Relaxed point defects in MgCaSeTe (P63mc)

Each is one defect in a periodic cell, named by the atoms that it adds and removes. Nearby atoms may have rearranged, and its site needn't be the most stable one. Unless it was free, the lattice is the bulk crystal's, which may come from another functional.

Se in place of one Mg atom (Ca14Mg13Se15Te14, charge -3, atomic moments summing to 0.6 μB), relaxed in r2SCAN+rVV10:
56
Lattice="-8.336 -7.2192 0 -10.42 3.6096 0 0 0 -13.7411" pbc="T T T"
Se -8.304 -4.428 -12.564
Se -14.722 -3.643 -12.309
Se -8.276 -0.112 -12.311
Se -12.47 -0.023 -12.306
Se -4.128 0.048 -12.299
Se -10.991 -3.388 -12.246
Se -5.672 -3.424 -12.243
Se -10.44 3.101 -12.234
Ca -10.222 -5.874 -10.884
Ca -16.906 -2.301 -10.87
Ca -8.342 -2.491 -10.65
Ca -6.244 1.196 -10.633
Ca -12.765 -2.329 -10.505
Ca -3.969 -2.265 -10.486
Ca -10.375 0.984 -10.525
Te -12.488 -4.832 -8.634
Te -6.246 -1.205 -8.599
Te -8.321 2.434 -8.642
Te -8.355 -4.824 -8.523
Te -10.445 -1.285 -8.526
Te -14.688 -1.164 -8.524
Te -1.987 -1.147 -8.539
Mg -6.252 1.223 -6.964
Mg -10.421 -5.976 -6.899
Mg -16.719 -2.427 -6.902
Mg -12.557 -2.434 -6.899
Mg -8.313 -2.436 -6.886
Mg -4.138 -2.374 -6.891
Mg -10.372 1.198 -6.907
Se -8.323 0.026 -5.454
Se -18.726 -3.605 -5.392
Se -14.577 -3.639 -5.443
Se -10.427 -3.635 -5.397
Se -6.28 -3.597 -5.397
Se -12.508 0.007 -5.424
Se -4.18 -0.001 -5.449
Ca -12.491 -4.86 -3.678
Ca -14.617 -1.223 -3.722
Ca -10.396 -1.202 -3.732
Ca -6.27 -1.195 -3.701
Ca -2.079 -1.169 -3.701
Ca -8.312 2.424 -3.671
Ca -8.336 -4.818 -3.559
Te -12.517 -2.397 -1.805
Te -4.139 -2.404 -1.796
Te -8.338 -2.336 -1.795
Te -10.427 1.172 -1.771
Te -10.452 -6.038 -1.728
Te -16.634 -2.425 -1.74
Te -6.258 1.183 -1.697
Mg -14.535 -1.234 -0.057
Mg -12.538 -4.805 -0.05
Mg -10.409 -1.272 -0.024
Mg -6.236 -1.315 -0.028
Mg -2.066 -1.223 -0.024
Mg -8.412 2.406 -0.027

Te in place of one Ca atom (Ca13Mg14Se14Te15, charge +2), relaxed in r2SCAN+rVV10:
56
Lattice="-8.336 -7.2192 0 -10.42 3.6096 0 0 0 -13.7411" pbc="T T T"
Mg -12.586 -4.722 -13.711
Mg -2.025 -1.295 -13.714
Mg -10.523 -1.204 -13.723
Mg -6.147 -1.179 -13.721
Mg -14.535 -1.106 -13.712
Mg -8.365 2.307 -13.721
Mg -8.337 -4.803 -13.583
Se -14.659 -3.582 -12.332
Se -10.447 -3.612 -12.303
Se -6.24 -3.597 -12.301
Se -8.331 -0.069 -12.333
Se -4.113 0.036 -12.332
Se -10.422 3.59 -12.308
Se -12.504 -0.007 -12.242
Ca -10.413 -6.014 -10.55
Ca -16.687 -2.404 -10.552
Ca -10.396 1.174 -10.552
Ca -6.246 1.2 -10.572
Ca -12.541 -2.421 -10.545
Ca -8.335 -2.417 -10.55
Ca -4.16 -2.371 -10.546
Te -12.506 -4.821 -8.569
Te -8.338 -4.817 -8.585
Te -10.436 -1.252 -8.572
Te -14.624 -1.171 -8.572
Te -6.256 -1.206 -8.568
Te -2.036 -1.202 -8.571
Te -8.346 2.397 -8.573
Mg -10.405 -6.008 -6.894
Mg -16.686 -2.393 -6.886
Mg -12.59 -2.385 -6.943
Mg -8.335 -2.431 -6.884
Mg -4.109 -2.345 -6.939
Mg -10.394 1.114 -6.939
Mg -6.255 1.2 -6.906
Se -8.314 -7.141 -5.375
Se -10.35 -3.652 -5.363
Se -14.592 -3.602 -5.43
Se -6.32 -3.648 -5.36
Se -12.507 -0.002 -5.449
Se -8.34 -0.015 -5.418
Se -4.152 0 -5.425
Ca -12.537 -4.795 -3.754
Ca -2.066 -1.232 -3.758
Ca -14.569 -1.175 -3.749
Ca -10.448 -1.197 -3.744
Ca -6.216 -1.182 -3.744
Ca -8.316 2.371 -3.747
Te -8.336 -4.825 -3.47
Te -10.384 -5.989 -1.795
Te -16.703 -2.378 -1.787
Te -8.337 -2.433 -1.773
Te -12.547 -2.396 -1.717
Te -4.136 -2.37 -1.71
Te -10.394 1.185 -1.723
Te -6.236 1.209 -1.712

Te in place of one Ca atom (Ca13Mg14Se14Te15, charge -2), relaxed in r2SCAN+rVV10:
56
Lattice="-8.336 -7.2192 0 -10.42 3.6096 0 0 0 -13.7411" pbc="T T T"
Mg -10.384 -1.173 -13.688
Mg -6.233 -1.227 -13.697
Se -14.583 -3.638 -12.26
Se -12.484 -0.005 -12.267
Se -0.02 -0.012 -12.281
Se -10.431 -3.639 -12.221
Se -6.212 -3.634 -12.228
Se -4.19 -0.025 -12.24
Se -8.351 0.052 -12.177
Ca -10.419 -6.011 -10.559
Ca -16.689 -2.424 -10.575
Ca -12.509 -2.44 -10.59
Ca -8.327 -2.425 -10.607
Ca -4.134 -2.43 -10.58
Ca -6.257 1.222 -10.55
Ca -10.418 1.233 -10.549
Te -12.519 -4.829 -8.598
Te -8.339 -4.809 -8.608
Te -14.585 -1.22 -8.637
Te -10.465 -1.186 -8.602
Te -6.196 -1.194 -8.599
Te -2.076 -1.19 -8.59
Te -8.322 2.414 -8.581
Mg -8.324 -2.134 -7.114
Mg -4.031 -2.37 -6.887
Mg -12.642 -2.331 -6.911
Mg -10.41 -5.985 -6.796
Mg -16.728 -2.434 -6.797
Mg -10.4 1.22 -6.82
Mg -6.23 1.233 -6.828
Se -10.46 3.492 -5.478
Se -14.632 -3.67 -5.383
Se -11.036 -3.689 -5.39
Se -5.678 -3.746 -5.412
Se -4.216 -0.061 -5.378
Se -12.426 -0.029 -5.375
Se -8.318 0.103 -5.411
Te -8.365 -3.737 -4.952
Ca -10.276 -1.377 -3.693
Ca -6.362 -1.409 -3.697
Ca -2.066 -1.187 -3.698
Ca -8.422 2.476 -3.683
Ca -14.424 -1.33 -3.563
Ca -12.628 -4.973 -3.542
Te -10.413 -6.028 -1.694
Te -16.666 -2.394 -1.692
Te -4.16 -2.432 -1.686
Te -6.335 1.136 -1.659
Te -10.437 1.171 -1.716
Te -12.422 -2.465 -1.609
Te -8.318 -2.344 -1.446
Mg -8.34 -4.842 -0.164
Mg -2.091 -1.179 -0.062
Mg -12.482 -4.904 -0.008
Mg -14.603 -1.262 -0.021
Mg -8.366 2.447 -0.039

Te in place of one Ca atom (Ca13Mg14Se14Te15, charge -4), loosely relaxed in r2SCAN+rVV10:
56
Lattice="-8.336 -7.2192 0 -10.42 3.6096 0 0 0 -13.7411" pbc="T T T"
Mg -12.588 -4.806 -13.724
Mg -2.115 -1.157 -13.722
Mg -14.549 -1.149 -13.726
Se -12.505 0 -12.303
Se -8.32 0.035 -12.272
Se -14.555 -3.657 -12.239
Se -10.401 -3.573 -12.231
Se -6.239 -3.612 -12.247
Se -4.241 -0.025 -12.238
Se -0.016 -0.002 -12.224
Ca -12.544 -2.436 -10.582
Ca -8.265 -2.414 -10.562
Ca -4.185 -2.402 -10.563
Ca -10.41 1.194 -10.582
Ca -10.443 -6.001 -10.535
Ca -16.674 -2.441 -10.535
Ca -6.233 1.179 -10.529
Te -10.424 -1.32 -8.77
Te -14.608 -1.2 -8.661
Te -2.09 -1.223 -8.71
Te -8.29 2.368 -8.676
Te -12.504 -4.831 -8.582
Te -6.256 -1.202 -8.59
Te -8.324 -4.826 -8.52
Mg -10.365 0.662 -7.001
Mg -12.737 -2.308 -6.905
Mg -4.006 -2.275 -6.915
Mg -6.279 1.214 -6.901
Mg -10.163 -5.895 -6.524
Mg -8.274 -2.709 -6.484
Mg -17.043 -2.397 -6.453
Se -10.389 2.774 -5.869
Se -5.878 -3.383 -5.564
Se -10.779 -3.258 -5.589
Se -14.699 -3.602 -5.388
Se -8.249 -0.155 -5.407
Se -12.571 0.008 -5.367
Se -4.108 0.14 -5.41
Te -8.424 -5.333 -4.271
Ca -1.883 -0.874 -3.76
Ca -12.358 -4.737 -3.689
Ca -14.669 -1.179 -3.68
Ca -6.193 -1.212 -3.707
Ca -10.399 -1.144 -3.688
Ca -8.541 2.697 -3.712
Te -6.288 1.284 -1.796
Te -12.476 -2.348 -1.689
Te -8.31 -2.316 -1.657
Te -4.118 -2.341 -1.72
Te -10.437 1.292 -1.682
Te -10.549 -5.974 -1.454
Te -16.564 -2.356 -1.476
Mg -8.348 -4.749 -0.175
Mg -6.259 -1.138 -0.069
Mg -10.351 -1.184 -0.015
Mg -8.311 2.438 -0.009

Te in place of one Ca atom (Ca13Mg14Se14Te15, charge -1, atomic moments summing to 0.6 μB), loosely relaxed in r2SCAN+rVV10:
56
Lattice="-8.336 -7.2192 0 -10.42 3.6096 0 0 0 -13.7411" pbc="T T T"
Mg -10.419 -1.194 -13.714
Mg -6.204 -1.238 -13.724
Se -14.591 -3.639 -12.258
Se -6.249 -3.623 -12.251
Se -12.502 -0.015 -12.275
Se -8.345 -0.022 -12.254
Se -0.011 -0.007 -12.26
Se -10.404 -3.624 -12.243
Se -4.177 -0.023 -12.238
Ca -16.699 -2.412 -10.553
Ca -12.512 -2.434 -10.59
Ca -8.331 -2.424 -10.566
Ca -4.149 -2.429 -10.583
Ca -10.415 1.208 -10.582
Ca -6.258 1.202 -10.568
Ca -10.406 -5.995 -10.541
Te -12.518 -4.824 -8.598
Te -14.599 -1.214 -8.622
Te -10.462 -1.183 -8.588
Te -6.206 -1.194 -8.575
Te -2.074 -1.196 -8.611
Te -8.328 2.397 -8.604
Te -8.345 -4.772 -8.477
Mg -8.339 -2.106 -7.023
Mg -4.041 -2.364 -6.905
Mg -12.635 -2.335 -6.916
Mg -6.231 1.238 -6.852
Mg -10.442 -6.048 -6.821
Mg -16.687 -2.489 -6.815
Mg -10.411 1.241 -6.846
Se -10.447 3.509 -5.477
Se -5.727 -3.757 -5.415
Se -14.615 -3.68 -5.386
Se -10.967 -3.703 -5.405
Se -4.194 -0.053 -5.396
Se -12.457 -0.015 -5.393
Se -8.327 0.099 -5.406
Te -8.347 -3.776 -4.751
Ca -10.367 -1.268 -3.714
Ca -6.278 -1.31 -3.717
Ca -2.052 -1.178 -3.69
Ca -8.416 2.481 -3.672
Ca -14.445 -1.331 -3.564
Ca -12.605 -4.96 -3.548
Te -10.404 -6.031 -1.689
Te -16.669 -2.394 -1.688
Te -4.152 -2.431 -1.692
Te -6.324 1.139 -1.663
Te -10.436 1.176 -1.699
Te -12.432 -2.467 -1.624
Te -8.325 -2.408 -1.616
Mg -8.34 -4.86 -0.127
Mg -12.476 -4.909 -0.007
Mg -14.606 -1.267 -0.017
Mg -2.095 -1.173 -0.046
Mg -8.354 2.459 -0.032

Te in place of one Ca atom (Ca13Mg14Se14Te15, charge -3, atomic moments summing to 0.6 μB), relaxed in r2SCAN+rVV10:
56
Lattice="-8.336 -7.2192 0 -10.42 3.6096 0 0 0 -13.7411" pbc="T T T"
Mg -12.536 -4.792 -13.683
Mg -2.12 -1.23 -13.676
Se -6.242 -3.63 -12.268
Se -12.524 0.009 -12.263
Se -8.323 0.022 -12.265
Se -14.567 -3.627 -12.246
Se -10.425 -3.561 -12.21
Se -4.244 -0.055 -12.167
Se -10.397 3.6 -12.217
Ca -10.429 -6.006 -10.572
Ca -16.684 -2.429 -10.554
Ca -12.52 -2.392 -10.567
Ca -8.307 -2.411 -10.564
Ca -10.406 1.222 -10.574
Ca -4.188 -2.4 -10.525
Ca -6.252 1.178 -10.531
Te -10.422 -1.203 -8.7
Te -12.51 -4.799 -8.582
Te -8.336 -4.825 -8.555
Te -14.642 -1.189 -8.625
Te -6.282 -1.212 -8.561
Te -2.079 -1.19 -8.572
Te -8.291 2.384 -8.628
Mg -10.456 -5.964 -6.879
Mg -12.717 -2.209 -6.916
Mg -10.387 0.93 -6.928
Mg -4.154 -2.329 -6.818
Mg -6.256 1.214 -6.84
Mg -8.309 -2.536 -6.703
Mg -16.735 -2.45 -6.736
Se -10.744 -2.999 -5.608
Se -10.055 3.007 -5.567
Se -6.065 -3.579 -5.502
Se -14.543 -3.604 -5.382
Se -8.227 -0.114 -5.393
Se -4.247 0.051 -5.406
Se -12.567 0.153 -5.366
Te -9.126 -5.282 -4.545
Ca -12.158 -4.769 -3.725
Ca -6.225 -1.301 -3.688
Ca -14.593 -1.192 -3.693
Ca -1.919 -0.904 -3.737
Ca -10.395 -1.063 -3.64
Ca -8.186 2.368 -3.633
Te -16.642 -2.406 -1.687
Te -12.464 -2.383 -1.679
Te -8.325 -2.394 -1.678
Te -4.112 -2.392 -1.71
Te -6.158 1.196 -1.706
Te -10.399 1.288 -1.651
Te -10.524 -6.062 -1.35
Mg -8.314 -4.813 -0.173
Mg -14.61 -1.21 -0.055
Mg -10.351 -1.191 -0.023
Mg -6.26 -1.215 -0.045
Mg -8.269 2.439 -0.037

Te in place of one Mg atom (Ca14Mg13Se14Te15, charge +2), relaxed in r2SCAN+rVV10:
56
Lattice="-8.336 -7.2192 0 -10.42 3.6096 0 0 0 -13.7411" pbc="T T T"
Mg -12.592 -4.773 -13.689
Mg -2.085 -1.29 -13.685
Mg -14.522 -1.16 -13.692
Mg -10.495 -1.156 -13.687
Mg -6.178 -1.142 -13.687
Mg -8.326 2.311 -13.684
Se -14.618 -3.612 -12.272
Se -10.497 -3.573 -12.263
Se -6.182 -3.578 -12.27
Se -8.329 -0.029 -12.268
Se -4.157 0.016 -12.269
Se -10.422 3.503 -12.262
Se -12.513 -0.003 -12.237
Ca -10.417 -6.015 -10.542
Ca -16.681 -2.412 -10.542
Ca -12.563 -2.395 -10.505
Ca -8.33 -2.414 -10.538
Ca -4.135 -2.364 -10.504
Ca -10.4 1.148 -10.501
Ca -6.25 1.201 -10.533
Te -12.506 -4.811 -8.561
Te -8.337 -4.818 -8.568
Te -14.612 -1.186 -8.566
Te -10.427 -1.235 -8.569
Te -6.248 -1.204 -8.561
Te -2.06 -1.196 -8.564
Te -8.333 2.402 -8.561
Mg -10.423 -6.017 -6.902
Mg -16.67 -2.41 -6.902
Mg -12.529 -2.406 -6.915
Mg -8.334 -2.402 -6.907
Mg -4.157 -2.382 -6.912
Mg -10.401 1.184 -6.915
Mg -6.252 1.204 -6.9
Se -14.623 -3.588 -5.397
Se -10.431 -3.607 -5.414
Se -6.249 -3.594 -5.413
Se -12.505 0.004 -5.445
Se -8.335 -0.039 -5.4
Se -4.132 0.026 -5.395
Se -10.412 3.603 -5.413
Ca -12.548 -4.752 -3.759
Ca -8.333 -4.804 -3.848
Ca -10.481 -1.203 -3.756
Ca -6.18 -1.183 -3.755
Ca -2.046 -1.248 -3.752
Ca -14.559 -1.14 -3.755
Ca -8.354 2.343 -3.758
Te -10.464 -6.033 -1.699
Te -16.629 -2.422 -1.703
Te -12.539 -2.399 -1.706
Te -4.151 -2.372 -1.705
Te -8.339 -2.319 -1.688
Te -10.393 1.186 -1.705
Te -6.247 1.215 -1.727
Te -8.343 -4.812 -0.238

Te in place of one Mg atom (Ca14Mg13Se14Te15, charge +1, atomic moments summing to 0.6 μB), relaxed in r2SCAN+rVV10:
56
Lattice="-8.336 -7.2192 0 -10.42 3.6096 0 0 0 -13.7411" pbc="T T T"
Mg -12.572 -4.729 -13.653
Mg -10.495 -1.175 -13.674
Mg -6.168 -1.173 -13.673
Mg -14.53 -1.144 -13.664
Mg -2.069 -1.295 -13.642
Mg -8.356 2.284 -13.635
Se -6.139 -3.552 -12.263
Se -10.537 -3.546 -12.256
Se -14.618 -3.622 -12.248
Se -12.511 -0.017 -12.231
Se -8.314 -0.038 -12.244
Se -4.158 0.013 -12.25
Se -10.424 3.411 -12.209
Ca -10.386 -6.012 -10.591
Ca -8.333 -2.451 -10.587
Ca -16.708 -2.404 -10.591
Ca -12.557 -2.404 -10.505
Ca -4.137 -2.374 -10.508
Ca -10.401 1.128 -10.491
Ca -6.245 1.198 -10.526
Te -12.493 -4.825 -8.559
Te -8.335 -4.82 -8.571
Te -14.623 -1.198 -8.56
Te -10.417 -1.245 -8.554
Te -6.263 -1.212 -8.561
Te -2.062 -1.191 -8.554
Te -8.329 2.414 -8.557
Mg -10.409 -6.014 -6.891
Mg -16.683 -2.402 -6.889
Mg -12.529 -2.412 -6.92
Mg -8.334 -2.415 -6.894
Mg -4.165 -2.383 -6.917
Mg -10.4 1.198 -6.916
Mg -6.252 1.206 -6.906
Se -12.514 0.009 -5.454
Se -8.326 -7.198 -5.388
Se -14.617 -3.588 -5.406
Se -10.422 -3.605 -5.406
Se -6.263 -3.593 -5.396
Se -8.336 -0.017 -5.427
Se -4.142 0.027 -5.41
Ca -12.544 -4.747 -3.762
Ca -10.477 -1.174 -3.766
Ca -2.061 -1.243 -3.754
Ca -14.563 -1.145 -3.757
Ca -8.346 2.332 -3.752
Ca -8.34 -4.766 -3.749
Ca -6.189 -1.16 -3.748
Te -10.587 -6.103 -1.694
Te -16.513 -2.538 -1.687
Te -12.529 -2.377 -1.719
Te -4.159 -2.395 -1.712
Te -8.353 -2.107 -1.732
Te -10.422 1.224 -1.705
Te -6.205 1.223 -1.707
Te -8.326 -4.838 -0.544

Ca in place of one Se atom (Ca15Mg14Se13Te14, charge +2), loosely relaxed in r2SCAN+rVV10:
56
Lattice="-8.336 -7.2192 0 -10.42 3.6096 0 0 0 -13.7411" pbc="T T T"
Mg -12.474 -4.757 -13.723
Mg -2.644 -1.544 -13.733
Mg -14.577 -1.264 -13.721
Mg -10.494 -1.195 -13.716
Mg -7.779 2.036 -13.733
Ca -8.317 -7.181 -13.532
Se -6.242 -3.594 -12.256
Se -4.202 -0.019 -12.252
Se -14.558 -3.643 -12.239
Se -10.442 -3.553 -12.228
Se -8.304 -0.063 -12.242
Se -12.576 -0.034 -12.23
Ca -10.413 -6.02 -10.513
Ca -16.679 -2.417 -10.505
Ca -12.515 -2.403 -10.468
Ca -8.322 -2.413 -10.455
Ca -4.189 -2.395 -10.46
Ca -10.422 1.22 -10.526
Ca -6.254 1.183 -10.461
Te -2.079 -1.2 -8.558
Te -8.346 2.404 -8.552
Te -12.496 -4.818 -8.541
Te -8.341 -4.827 -8.547
Te -14.603 -1.21 -8.536
Te -10.424 -1.19 -8.55
Te -6.258 -1.205 -8.494
Mg -10.401 -6.025 -6.864
Mg -16.689 -2.422 -6.859
Mg -12.501 -2.401 -6.874
Mg -8.352 -2.424 -6.864
Mg -4.146 -2.4 -6.864
Mg -10.427 1.227 -6.866
Mg -6.267 1.228 -6.865
Se -8.336 -7.216 -5.352
Se -14.59 -3.635 -5.398
Se -10.392 -3.584 -5.4
Se -6.259 -3.641 -5.409
Se -12.529 0.03 -5.399
Se -8.373 0.032 -5.405
Se -4.125 0.02 -5.407
Ca -6.251 -1.191 -3.864
Ca -12.437 -4.772 -3.759
Ca -14.59 -1.259 -3.763
Ca -10.487 -1.151 -3.759
Ca -8.317 -4.787 -3.697
Ca -2.096 -1.183 -3.686
Ca -8.328 2.396 -3.689
Te -4.314 -2.5 -1.829
Te -8.364 -2.198 -1.836
Te -6.076 1.14 -1.82
Te -12.51 -2.392 -1.701
Te -10.384 -5.971 -1.607
Te -16.656 -2.413 -1.631
Te -10.446 1.226 -1.585
Mg -8.36 -4.113 -0.006
Mg -6.244 -1.213 -0.008

Ca in place of one Se atom (Ca15Mg14Se13Te14, charge +4), loosely relaxed in r2SCAN+rVV10:
56
Lattice="-8.336 -7.2192 0 -10.42 3.6096 0 0 0 -13.7411" pbc="T T T"
Mg -12.494 -4.745 -13.725
Mg -14.559 -1.253 -13.73
Mg -10.5 -1.209 -13.723
Ca -18.692 -3.562 -13.59
Se -6.299 -3.658 -12.273
Se -8.335 -0.004 -12.253
Se -4.165 -0.017 -12.261
Se -14.63 -3.649 -12.239
Se -10.429 -3.592 -12.221
Se -12.546 0.013 -12.227
Ca -12.521 -2.407 -10.463
Ca -8.314 -2.416 -10.459
Ca -4.196 -2.383 -10.464
Ca -6.275 1.174 -10.458
Ca -10.632 -5.904 -10.379
Ca -16.477 -2.299 -10.366
Ca -10.429 0.973 -10.383
Te -8.341 -4.88 -8.623
Te -2.04 -1.175 -8.623
Te -8.399 2.428 -8.617
Te -12.575 -4.781 -8.475
Te -10.419 -1.274 -8.482
Te -14.533 -1.16 -8.47
Te -6.26 -1.208 -8.499
Mg -8.314 -2.46 -6.86
Mg -4.133 -2.348 -6.86
Mg -6.316 1.212 -6.863
Mg -10.393 -6.021 -6.838
Mg -16.692 -2.427 -6.836
Mg -12.503 -2.402 -6.811
Mg -10.43 1.232 -6.837
Se -8.337 -7.214 -5.352
Se -6.267 -3.659 -5.428
Se -14.606 -3.643 -5.399
Se -10.371 -3.601 -5.398
Se -8.38 0.045 -5.421
Se -4.108 0.021 -5.419
Se -12.525 0.051 -5.396
Ca -6.249 -1.198 -3.913
Ca -12.429 -4.758 -3.785
Ca -14.579 -1.265 -3.787
Ca -10.492 -1.155 -3.781
Ca -8.309 -4.78 -3.703
Ca -2.103 -1.183 -3.694
Ca -8.315 2.389 -3.706
Te -4.36 -2.531 -1.851
Te -8.367 -2.142 -1.862
Te -6.005 1.107 -1.863
Te -12.509 -2.393 -1.697
Te -16.639 -2.426 -1.606
Te -10.359 -5.976 -1.532
Te -10.436 1.248 -1.529
Mg -8.389 -4.053 -0.097
Mg -2.691 -1.56 -0.083
Mg -7.704 2.001 -0.102
Mg -6.249 -1.209 -0.041

Ca in place of one Se atom (Ca15Mg14Se13Te14, charge -2), relaxed in r2SCAN+rVV10:
56
Lattice="-8.336 -7.2192 0 -10.42 3.6096 0 0 0 -13.7411" pbc="T T T"
Mg -12.483 -4.753 -13.708
Mg -14.552 -1.246 -13.706
Mg -10.468 -1.204 -13.71
Mg -6.248 -1.204 -13.715
Mg -7.941 2.115 -13.353
Mg -8.29 -4.288 -13.318
Mg -2.552 -1.425 -13.333
Se -14.385 -3.598 -12.218
Se -10.547 -3.415 -12.217
Se -6.003 -3.444 -12.23
Se -8.302 -0.276 -12.217
Se -12.585 -0.199 -12.212
Se -4.417 0.111 -12.213
Ca -10.314 -6.056 -10.868
Ca -16.804 -2.479 -10.884
Ca -10.423 1.343 -10.883
Ca -8.314 -2.5 -10.455
Ca -4.099 -2.338 -10.452
Ca -6.347 1.234 -10.468
Ca -12.518 -2.403 -10.418
Te -12.474 -4.862 -8.561
Te -8.346 -4.875 -8.562
Te -14.66 -1.209 -8.562
Te -10.399 -1.151 -8.561
Te -2.032 -1.18 -8.57
Te -8.396 2.439 -8.581
Te -6.255 -1.2 -8.507
Mg -10.414 -6.036 -6.898
Mg -16.697 -2.407 -6.897
Mg -12.507 -2.399 -6.921
Mg -8.357 -2.43 -6.882
Mg -4.132 -2.408 -6.883
Mg -10.411 1.218 -6.901
Mg -6.273 1.24 -6.888
Se -14.601 -3.607 -5.417
Se -10.41 -3.609 -5.416
Se -6.265 -3.601 -5.393
Se -12.507 0.003 -5.417
Se -8.326 0.016 -5.394
Se -4.168 -0.01 -5.399
Se -10.417 3.608 -5.367
Ca -12.52 -4.8 -3.724
Ca -14.579 -1.188 -3.71
Ca -10.421 -1.212 -3.711
Ca -6.25 -1.199 -3.683
Ca -8.33 -4.8 -3.644
Ca -2.092 -1.2 -3.645
Ca -8.33 2.4 -3.635
Te -10.514 -5.943 -1.765
Te -16.577 -2.362 -1.743
Te -12.507 -2.398 -1.735
Te -8.336 -2.374 -1.708
Te -4.183 -2.413 -1.708
Te -10.437 1.109 -1.747
Te -6.22 1.197 -1.7
Ca -8.349 -7.2 -0.163

Ca in place of one Se atom (Ca15Mg14Se13Te14, charge +3, atomic moments summing to 0.2 μB), loosely relaxed in r2SCAN+rVV10:
56
Lattice="-8.336 -7.2192 0 -10.42 3.6096 0 0 0 -13.7411" pbc="T T T"
Mg -12.49 -4.753 -13.722
Mg -14.57 -1.256 -13.726
Mg -10.497 -1.203 -13.715
Ca -8.289 -7.169 -13.551
Se -6.283 -3.631 -12.267
Se -4.181 -0.024 -12.258
Se -14.608 -3.652 -12.243
Se -10.432 -3.577 -12.225
Se -12.564 -0.011 -12.229
Se -8.319 -0.027 -12.247
Ca -10.483 -5.989 -10.455
Ca -12.521 -2.408 -10.47
Ca -8.324 -2.41 -10.453
Ca -4.197 -2.397 -10.461
Ca -10.429 1.142 -10.463
Ca -6.26 1.179 -10.456
Ca -16.616 -2.379 -10.438
Te -8.34 -4.846 -8.562
Te -2.071 -1.194 -8.569
Te -8.364 2.414 -8.562
Te -12.518 -4.81 -8.522
Te -14.585 -1.197 -8.515
Te -10.427 -1.213 -8.527
Te -6.258 -1.207 -8.49
Mg -10.398 -6.025 -6.852
Mg -12.502 -2.403 -6.856
Mg -8.343 -2.432 -6.862
Mg -4.144 -2.387 -6.859
Mg -10.429 1.23 -6.852
Mg -6.278 1.223 -6.863
Mg -16.691 -2.424 -6.845
Se -14.591 -3.638 -5.398
Se -10.384 -3.588 -5.399
Se -6.259 -3.65 -5.416
Se -12.527 0.038 -5.396
Se -8.379 0.036 -5.411
Se -4.116 0.026 -5.411
Se -8.337 -7.215 -5.345
Ca -6.247 -1.195 -3.894
Ca -12.429 -4.759 -3.77
Ca -14.581 -1.264 -3.772
Ca -10.495 -1.152 -3.767
Ca -8.313 -4.779 -3.703
Ca -2.101 -1.184 -3.692
Ca -8.315 2.392 -3.701
Te -8.363 -2.157 -1.855
Te -6.029 1.114 -1.851
Te -4.338 -2.512 -1.845
Te -12.508 -2.391 -1.695
Te -10.367 -5.974 -1.56
Te -16.65 -2.422 -1.617
Te -10.436 1.247 -1.541
Mg -8.382 -4.065 -0.066
Mg -7.729 2.003 -0.065
Mg -2.672 -1.557 -0.043
Mg -6.243 -1.213 -0.021

Ca in place of one Se atom (Ca15Mg14Se13Te14, charge +1, atomic moments summing to 0.3 μB), loosely relaxed in r2SCAN+rVV10:
56
Lattice="-8.336 -7.2192 0 -10.42 3.6096 0 0 0 -13.7411" pbc="T T T"
Mg -12.483 -4.77 -13.716
Mg -8.34 -4.131 -13.729
Mg -14.564 -1.275 -13.715
Mg -10.494 -1.181 -13.723
Ca -8.309 -7.18 -13.636
Mg -2.566 -1.498 -13.574
Mg -7.847 2.044 -13.565
Se -6.216 -3.601 -12.259
Se -14.464 -3.654 -12.214
Se -10.431 -3.557 -12.241
Se -8.316 -0.171 -12.228
Se -12.598 -0.119 -12.209
Se -4.303 -0.01 -12.223
Ca -10.431 1.243 -10.656
Ca -10.413 -6.051 -10.61
Ca -16.675 -2.445 -10.595
Ca -8.321 -2.457 -10.459
Ca -12.488 -2.425 -10.463
Ca -4.198 -2.415 -10.474
Ca -6.277 1.173 -10.458
Te -8.339 -4.857 -8.566
Te -10.412 -1.171 -8.562
Te -2.072 -1.209 -8.592
Te -8.369 2.405 -8.576
Te -12.486 -4.84 -8.544
Te -14.617 -1.23 -8.548
Te -6.262 -1.219 -8.495
Mg -10.4 -6.035 -6.878
Mg -16.691 -2.419 -6.863
Mg -12.498 -2.398 -6.885
Mg -8.357 -2.419 -6.866
Mg -4.15 -2.405 -6.871
Mg -10.424 1.229 -6.875
Mg -6.271 1.229 -6.86
Se -8.338 -7.209 -5.358
Se -14.598 -3.616 -5.396
Se -10.406 -3.577 -5.411
Se -6.257 -3.616 -5.407
Se -12.53 0.041 -5.41
Se -8.355 0.04 -5.397
Se -4.125 0.024 -5.401
Ca -6.227 -1.174 -3.805
Ca -12.463 -4.765 -3.737
Ca -8.327 -4.766 -3.7
Ca -14.587 -1.215 -3.738
Ca -2.088 -1.174 -3.652
Ca -10.483 -1.143 -3.75
Ca -8.335 2.412 -3.652
Te -4.252 -2.447 -1.758
Te -8.356 -2.213 -1.829
Te -6.137 1.188 -1.764
Te -12.508 -2.387 -1.71
Te -16.646 -2.341 -1.677
Te -10.407 -5.931 -1.648
Te -10.45 1.199 -1.648
Mg -6.246 -1.204 0
